Relaxed structures from a DFT study of Cl substituting for Si at the (112)[1-10] symmetric tilt grain boundary in C11b WSi2

They can include metastable forms and reference structures, such as a clean host or a free molecule. Learned potentials proposed many of the starting structures, and made any amorphous part.

A periodic cell (ClSi111W56), relaxed in r2SCAN with the first 20 atoms held:
168
Lattice="9.0838 0 0 4.5419 9.0292 0 0 0 28.2656" pbc="T T T"
W 1.135 0.499 0
W 5.677 0.499 0
W 5.677 5.014 0
W 10.219 5.014 0
Si 3.406 3.992 1.119
Si 7.948 3.992 1.119
Si 7.948 8.506 1.119
Si 12.49 8.506 1.119
Si 5.677 2.716 1.341
Si 10.219 2.716 1.341
Si 5.677 7.231 1.341
Si 10.219 7.231 1.341
Si 5.677 2.716 26.925
Si 10.219 2.716 26.925
Si 5.677 7.231 26.925
Si 10.219 7.231 26.925
Si 3.406 3.992 27.147
Si 7.948 3.992 27.147
Si 7.948 8.506 27.147
Si 12.49 8.506 27.147
W 3.406 1.677 2.217
W 7.949 1.677 2.217
W 3.406 6.192 2.217
W 7.948 6.192 2.217
Si 1.135 0.542 2.772
Si 5.677 0.541 2.768
Si 5.677 5.057 2.77
Si 10.219 5.056 2.77
Si 3.405 3.943 3.563
Si 7.948 3.943 3.563
Si 7.947 8.458 3.564
Si 12.49 8.458 3.564
W 5.677 2.808 4.105
W 10.219 2.807 4.11
W 5.677 7.323 4.108
W 10.219 7.322 4.106
Si 3.405 1.687 4.768
Si 7.948 1.687 4.768
Si 3.406 6.202 4.767
Si 7.948 6.202 4.767
Si 1.135 0.549 5.446
Si 5.677 0.547 5.432
Si 5.677 5.063 5.433
Si 10.219 5.061 5.434
W 3.405 3.947 6.115
W 7.948 3.947 6.115
W 7.946 8.464 6.117
W 12.491 8.464 6.117
Si 5.676 2.828 6.724
Si 10.218 2.826 6.737
Si 5.676 7.346 6.731
Si 10.218 7.341 6.728
Si 3.404 1.689 7.43
Si 7.949 1.689 7.43
Si 3.407 6.205 7.423
Si 7.946 6.205 7.423
W 5.676 0.567 8.037
W 5.676 5.082 8.035
W 10.218 5.084 8.042
W 1.134 0.571 8.068
Si 3.402 3.967 8.725
Si 7.95 3.967 8.725
Si 7.944 8.485 8.733
Si 12.492 8.485 8.733
Si 5.676 2.833 9.376
Si 10.218 2.807 9.41
Si 10.218 7.34 9.374
Si 5.676 7.356 9.376
W 3.402 6.223 10.04
W 7.95 6.223 10.04
W 3.405 1.709 10.054
W 7.947 1.709 10.054
Si 5.676 0.559 10.573
Si 5.676 5.104 10.591
Si 10.218 5.078 10.59
Si 1.134 0.584 10.729
Si 3.402 3.978 11.381
Si 7.95 3.978 11.381
Si 7.924 8.501 11.412
Si 12.511 8.502 11.412
W 5.676 2.846 11.907
W 5.676 7.332 11.931
W 10.218 7.332 11.916
W 10.218 2.861 12.01
Si 3.507 1.773 12.775
Si 7.844 1.773 12.775
Si 3.379 6.288 12.774
Si 7.973 6.287 12.774
Si 5.676 0.51 12.994
Si 5.676 5.045 13.006
Si 10.218 5.055 13.026
Cl 1.134 1.664 14.132
W 3.456 4.032 14.133
W 7.895 4.032 14.133
W 8.149 8.445 14.133
W 12.287 8.445 14.133
Si 5.676 8.482 14.134
Si 10.218 5.055 15.239
Si 5.676 0.51 15.272
Si 5.676 5.045 15.26
Si 3.507 1.774 15.491
Si 7.844 1.773 15.491
Si 3.38 6.288 15.491
Si 7.973 6.287 15.491
W 10.218 2.861 16.254
W 5.676 7.331 16.335
W 10.218 7.332 16.349
W 5.676 2.846 16.358
Si 3.402 3.978 16.885
Si 7.95 3.978 16.885
Si 7.924 8.501 16.853
Si 12.511 8.501 16.854
Si 1.135 0.584 17.536
Si 5.676 0.559 17.693
Si 5.676 5.104 17.675
Si 10.218 5.078 17.675
W 3.405 1.709 18.211
W 7.947 1.709 18.211
W 3.402 6.223 18.226
W 7.95 6.223 18.226
Si 5.676 2.832 18.89
Si 10.218 2.806 18.855
Si 10.218 7.34 18.891
Si 5.676 7.356 18.889
Si 3.403 3.967 19.541
Si 7.95 3.967 19.541
Si 7.944 8.485 19.532
Si 12.492 8.485 19.532
W 1.134 0.571 20.197
W 5.676 0.567 20.229
W 5.676 5.082 20.231
W 10.218 5.083 20.223
Si 3.404 1.689 20.836
Si 7.949 1.689 20.836
Si 3.407 6.205 20.843
Si 7.946 6.205 20.843
Si 5.676 2.828 21.541
Si 10.218 2.826 21.529
Si 5.676 7.346 21.534
Si 10.218 7.341 21.537
W 7.946 8.464 22.148
W 12.491 8.464 22.148
W 3.405 3.947 22.15
W 7.948 3.947 22.15
Si 1.135 0.549 22.82
Si 5.677 0.547 22.834
Si 5.677 5.062 22.833
Si 10.219 5.061 22.831
Si 3.405 1.687 23.497
Si 7.948 1.687 23.497
Si 3.406 6.202 23.499
Si 7.948 6.202 23.499
W 5.677 2.808 24.161
W 10.219 2.807 24.156
W 5.677 7.323 24.158
W 10.219 7.323 24.16
Si 3.405 3.943 24.703
Si 7.949 3.943 24.703
Si 7.947 8.458 24.702
Si 12.49 8.458 24.702
Si 1.135 0.542 25.492
Si 5.677 0.541 25.497
Si 5.677 5.057 25.495
Si 10.219 5.056 25.495
W 3.406 1.677 26.049
W 7.949 1.677 26.049
W 3.406 6.192 26.049
W 7.948 6.192 26.049

A slab (ClSi111W56), relaxed in r2SCAN with the first 20 atoms held:
168
Lattice="9.0838 0 0 4.5419 9.0292 0 0 0 40.47" pbc="T T F"
Si 5.676 2.762 17.906
Si 10.218 2.762 17.906
Si 5.676 7.276 17.906
Si 10.218 7.276 17.906
Si 3.405 4.038 18.129
Si 7.947 4.038 18.129
Si 7.947 8.552 18.129
Si 12.489 8.552 18.129
W 1.134 0.542 19.252
W 5.676 0.542 19.252
W 5.676 5.057 19.252
W 10.218 5.057 19.252
Si 3.405 4.036 20.371
Si 7.947 4.036 20.371
Si 7.947 8.551 20.371
Si 12.489 8.551 20.371
Si 5.676 2.761 20.596
Si 10.218 2.761 20.596
Si 5.676 7.275 20.596
Si 10.218 7.275 20.596
Si 3.405 2.214 6.501
Si 7.947 2.214 6.501
Si 3.405 6.728 6.501
Si 7.947 6.728 6.501
W 5.676 2.813 7.374
W 10.218 2.813 7.374
W 5.676 7.328 7.374
W 10.218 7.328 7.374
Si 3.405 4.011 7.986
Si 7.947 4.011 7.986
Si 7.947 8.525 7.986
Si 12.489 8.525 7.986
Si 1.134 0.601 8.485
Si 5.676 0.601 8.485
Si 5.676 5.116 8.485
Si 10.218 5.116 8.485
W 3.405 1.74 9.262
W 7.947 1.74 9.262
W 3.405 6.255 9.262
W 7.947 6.255 9.262
Si 5.676 2.853 9.885
Si 10.218 2.853 9.885
Si 5.676 7.367 9.885
Si 10.218 7.367 9.885
Si 3.405 3.996 10.536
Si 7.947 3.996 10.536
Si 7.947 8.511 10.536
Si 12.489 8.511 10.536
W 1.134 0.605 11.209
W 5.676 0.605 11.209
W 5.676 5.119 11.209
W 10.218 5.119 11.209
Si 3.405 1.729 11.841
Si 7.947 1.729 11.841
Si 3.405 6.243 11.841
Si 7.947 6.243 11.841
Si 5.676 2.862 12.528
Si 10.218 2.862 12.528
Si 5.676 7.376 12.528
Si 10.218 7.376 12.528
W 3.405 3.992 13.15
W 7.947 3.992 13.15
W 7.947 8.507 13.15
W 12.489 8.507 13.15
Si 1.134 0.593 13.814
Si 5.676 0.593 13.814
Si 5.676 5.108 13.814
Si 10.218 5.108 13.814
Si 3.405 1.728 14.492
Si 7.947 1.728 14.492
Si 3.405 6.243 14.492
Si 7.947 6.243 14.492
W 5.676 2.853 15.15
W 10.218 2.853 15.15
W 5.676 7.368 15.15
W 10.218 7.368 15.15
Si 3.405 3.989 15.692
Si 7.947 3.989 15.692
Si 7.947 8.503 15.692
Si 12.489 8.503 15.692
Si 1.134 0.586 16.48
Si 5.676 0.586 16.48
Si 5.676 5.101 16.48
Si 10.218 5.101 16.48
W 3.405 1.722 17.039
W 7.947 1.722 17.039
W 3.405 6.237 17.039
W 7.947 6.237 17.039
W 3.406 1.721 21.464
W 7.947 1.721 21.464
W 3.406 6.235 21.463
W 7.947 6.235 21.463
Si 1.135 0.583 22.018
Si 5.677 0.583 22.018
Si 5.677 5.098 22.018
Si 10.219 5.098 22.018
Si 3.406 3.986 22.809
Si 7.948 3.985 22.808
Si 7.948 8.5 22.808
Si 12.489 8.5 22.809
W 5.676 2.849 23.351
W 10.219 2.849 23.351
W 5.677 7.364 23.351
W 10.219 7.364 23.351
Si 3.406 1.727 24.01
Si 7.948 1.727 24.011
Si 3.406 6.242 24.011
Si 7.947 6.241 24.01
Si 1.135 0.589 24.685
Si 5.677 0.589 24.683
Si 5.677 5.104 24.683
Si 10.219 5.104 24.684
W 3.406 3.989 25.353
W 7.947 3.988 25.352
W 7.948 8.502 25.353
W 12.49 8.503 25.354
Si 5.677 2.865 25.977
Si 10.218 2.865 25.976
Si 5.677 7.379 25.977
Si 10.219 7.378 25.974
Si 3.406 1.728 26.658
Si 7.948 1.726 26.661
Si 3.407 6.242 26.663
Si 7.947 6.241 26.661
W 1.135 0.608 27.291
W 5.677 0.606 27.292
W 5.679 5.12 27.289
W 10.217 5.12 27.29
Si 3.406 3.998 27.958
Si 7.947 3.996 27.958
Si 7.947 8.509 27.953
Si 12.492 8.511 27.962
Si 5.677 2.858 28.623
Si 10.218 2.857 28.617
Si 5.679 7.374 28.632
Si 10.223 7.368 28.614
W 3.408 1.737 29.251
W 7.943 1.737 29.258
W 3.404 6.246 29.257
W 7.952 6.247 29.257
Si 1.13 0.622 29.946
Si 5.683 0.614 29.927
Si 5.675 5.122 29.919
Si 10.22 5.126 29.935
Si 3.403 3.987 30.589
Si 7.947 3.985 30.585
Si 7.949 8.504 30.561
Si 12.49 8.504 30.588
W 5.68 2.869 31.209
W 10.211 2.867 31.191
W 5.665 7.391 31.17
W 10.224 7.384 31.19
Si 3.381 1.735 31.967
Si 7.967 1.71 32.007
Si 3.42 6.268 32.004
Si 7.923 6.255 31.977
Si 1.144 0.551 32.517
Si 5.677 0.589 32.498
Si 5.673 5.152 32.483
Si 10.222 5.155 32.52
W 7.954 8.498 33.034
W 3.406 3.935 33.093
W 7.95 3.948 33.088
W 12.459 8.456 33.194
Si 10.146 7.639 33.84
Si 10.217 3.249 33.907
Si 5.684 3.341 33.958
Cl 13.265 8.43 35.356

A slab (ClSi111W56), relaxed in r2SCAN with the first 20 atoms held:
168
Lattice="9.0838 0 0 4.5419 9.0292 0 0 0 40.47" pbc="T T F"
Si 5.676 2.762 17.906
Si 10.218 2.762 17.906
Si 5.676 7.276 17.906
Si 10.218 7.276 17.906
Si 3.405 4.038 18.129
Si 7.947 4.038 18.129
Si 7.947 8.552 18.129
Si 12.489 8.552 18.129
W 1.134 0.542 19.252
W 5.676 0.542 19.252
W 5.676 5.057 19.252
W 10.218 5.057 19.252
Si 3.405 4.036 20.371
Si 7.947 4.036 20.371
Si 7.947 8.551 20.371
Si 12.489 8.551 20.371
Si 5.676 2.761 20.596
Si 10.218 2.761 20.596
Si 5.676 7.275 20.596
Si 10.218 7.275 20.596
Cl 5.675 8.409 5.118
Si 3.397 2.225 6.493
Si 7.953 2.225 6.493
Si 3.36 6.57 6.6
Si 7.991 6.571 6.599
W 5.675 7.35 7.277
W 5.675 2.812 7.37
W 10.217 2.84 7.384
W 10.217 7.317 7.408
Si 3.41 4.026 7.974
Si 7.941 4.026 7.974
Si 7.963 8.5 7.959
Si 12.472 8.5 7.959
Si 5.675 5.133 8.437
Si 1.134 0.599 8.482
Si 5.676 0.596 8.487
Si 10.217 5.112 8.517
W 3.401 1.739 9.254
W 7.949 1.739 9.254
W 3.42 6.254 9.275
W 7.931 6.254 9.275
Si 5.675 2.86 9.875
Si 10.217 2.858 9.89
Si 5.676 7.368 9.876
Si 10.217 7.363 9.902
Si 3.411 3.995 10.535
Si 7.94 3.995 10.535
Si 7.946 8.512 10.527
Si 12.49 8.512 10.527
W 1.134 0.605 11.197
W 5.676 0.607 11.207
W 5.676 5.114 11.22
W 10.218 5.12 11.216
Si 3.405 1.728 11.836
Si 7.946 1.728 11.836
Si 3.407 6.241 11.845
Si 7.944 6.241 11.845
Si 5.676 2.864 12.527
Si 10.217 2.861 12.529
Si 5.676 7.377 12.521
Si 10.218 7.376 12.531
W 3.401 3.988 13.154
W 7.95 3.988 13.154
W 7.947 8.508 13.15
W 12.488 8.508 13.15
Si 1.134 0.591 13.813
Si 5.676 0.593 13.815
Si 5.675 5.108 13.81
Si 10.217 5.107 13.815
Si 3.405 1.729 14.49
Si 7.947 1.729 14.49
Si 3.405 6.242 14.493
Si 7.946 6.242 14.493
W 5.676 2.853 15.151
W 10.218 2.852 15.154
W 5.676 7.367 15.151
W 10.218 7.368 15.152
Si 3.405 3.987 15.692
Si 7.947 3.987 15.692
Si 7.947 8.504 15.691
Si 12.489 8.504 15.691
Si 1.134 0.586 16.48
Si 5.676 0.587 16.48
Si 5.676 5.101 16.48
Si 10.218 5.1 16.481
W 3.405 1.722 17.04
W 7.946 1.722 17.04
W 3.405 6.237 17.04
W 7.947 6.237 17.04
W 3.405 1.721 21.464
W 7.947 1.721 21.464
W 3.405 6.236 21.464
W 7.947 6.236 21.464
Si 1.134 0.584 22.019
Si 5.676 0.584 22.018
Si 5.676 5.099 22.018
Si 10.217 5.099 22.018
Si 3.404 3.987 22.809
Si 7.946 3.987 22.809
Si 7.946 8.501 22.809
Si 12.488 8.501 22.809
W 5.675 2.851 23.351
W 10.217 2.851 23.352
W 5.675 7.366 23.352
W 10.217 7.365 23.352
Si 3.404 1.729 24.01
Si 7.946 1.729 24.01
Si 3.404 6.244 24.011
Si 7.946 6.244 24.011
Si 1.133 0.591 24.685
Si 5.675 0.591 24.682
Si 5.675 5.106 24.683
Si 10.216 5.106 24.685
W 3.404 3.991 25.354
W 7.945 3.991 25.353
W 7.945 8.505 25.354
W 12.487 8.505 25.354
Si 5.674 2.868 25.976
Si 10.216 2.867 25.975
Si 5.674 7.382 25.977
Si 10.216 7.381 25.974
Si 3.403 1.73 26.659
Si 7.945 1.73 26.658
Si 3.404 6.245 26.662
Si 7.944 6.245 26.662
W 1.132 0.611 27.293
W 5.674 0.609 27.292
W 5.674 5.125 27.291
W 10.216 5.126 27.292
Si 3.403 4 27.958
Si 7.945 4 27.958
Si 7.943 8.513 27.957
Si 12.489 8.513 27.957
Si 5.674 2.862 28.619
Si 10.216 2.859 28.616
Si 5.674 7.378 28.633
Si 10.216 7.373 28.619
W 3.406 1.739 29.252
W 7.942 1.739 29.252
W 3.4 6.253 29.261
W 7.948 6.253 29.261
Si 5.674 0.614 29.918
Si 5.674 5.127 29.922
Si 10.216 5.129 29.935
Si 1.132 0.626 29.959
Si 3.403 3.99 30.586
Si 7.945 3.99 30.586
Si 7.943 8.506 30.576
Si 12.488 8.506 30.576
W 5.674 2.878 31.2
W 10.216 2.872 31.187
W 5.674 7.392 31.18
W 10.216 7.383 31.201
Si 3.368 1.731 31.97
Si 7.979 1.731 31.969
Si 3.417 6.258 31.99
Si 7.931 6.258 31.99
Si 5.674 0.623 32.461
Si 10.216 5.137 32.517
Si 5.674 5.157 32.485
Si 1.132 0.554 32.6
W 3.4 3.936 33.089
W 7.947 3.937 33.089
W 7.973 8.499 33.058
W 12.457 8.499 33.058
Si 10.215 3.178 33.862
Si 10.215 7.816 33.928
Si 5.673 3.358 33.962
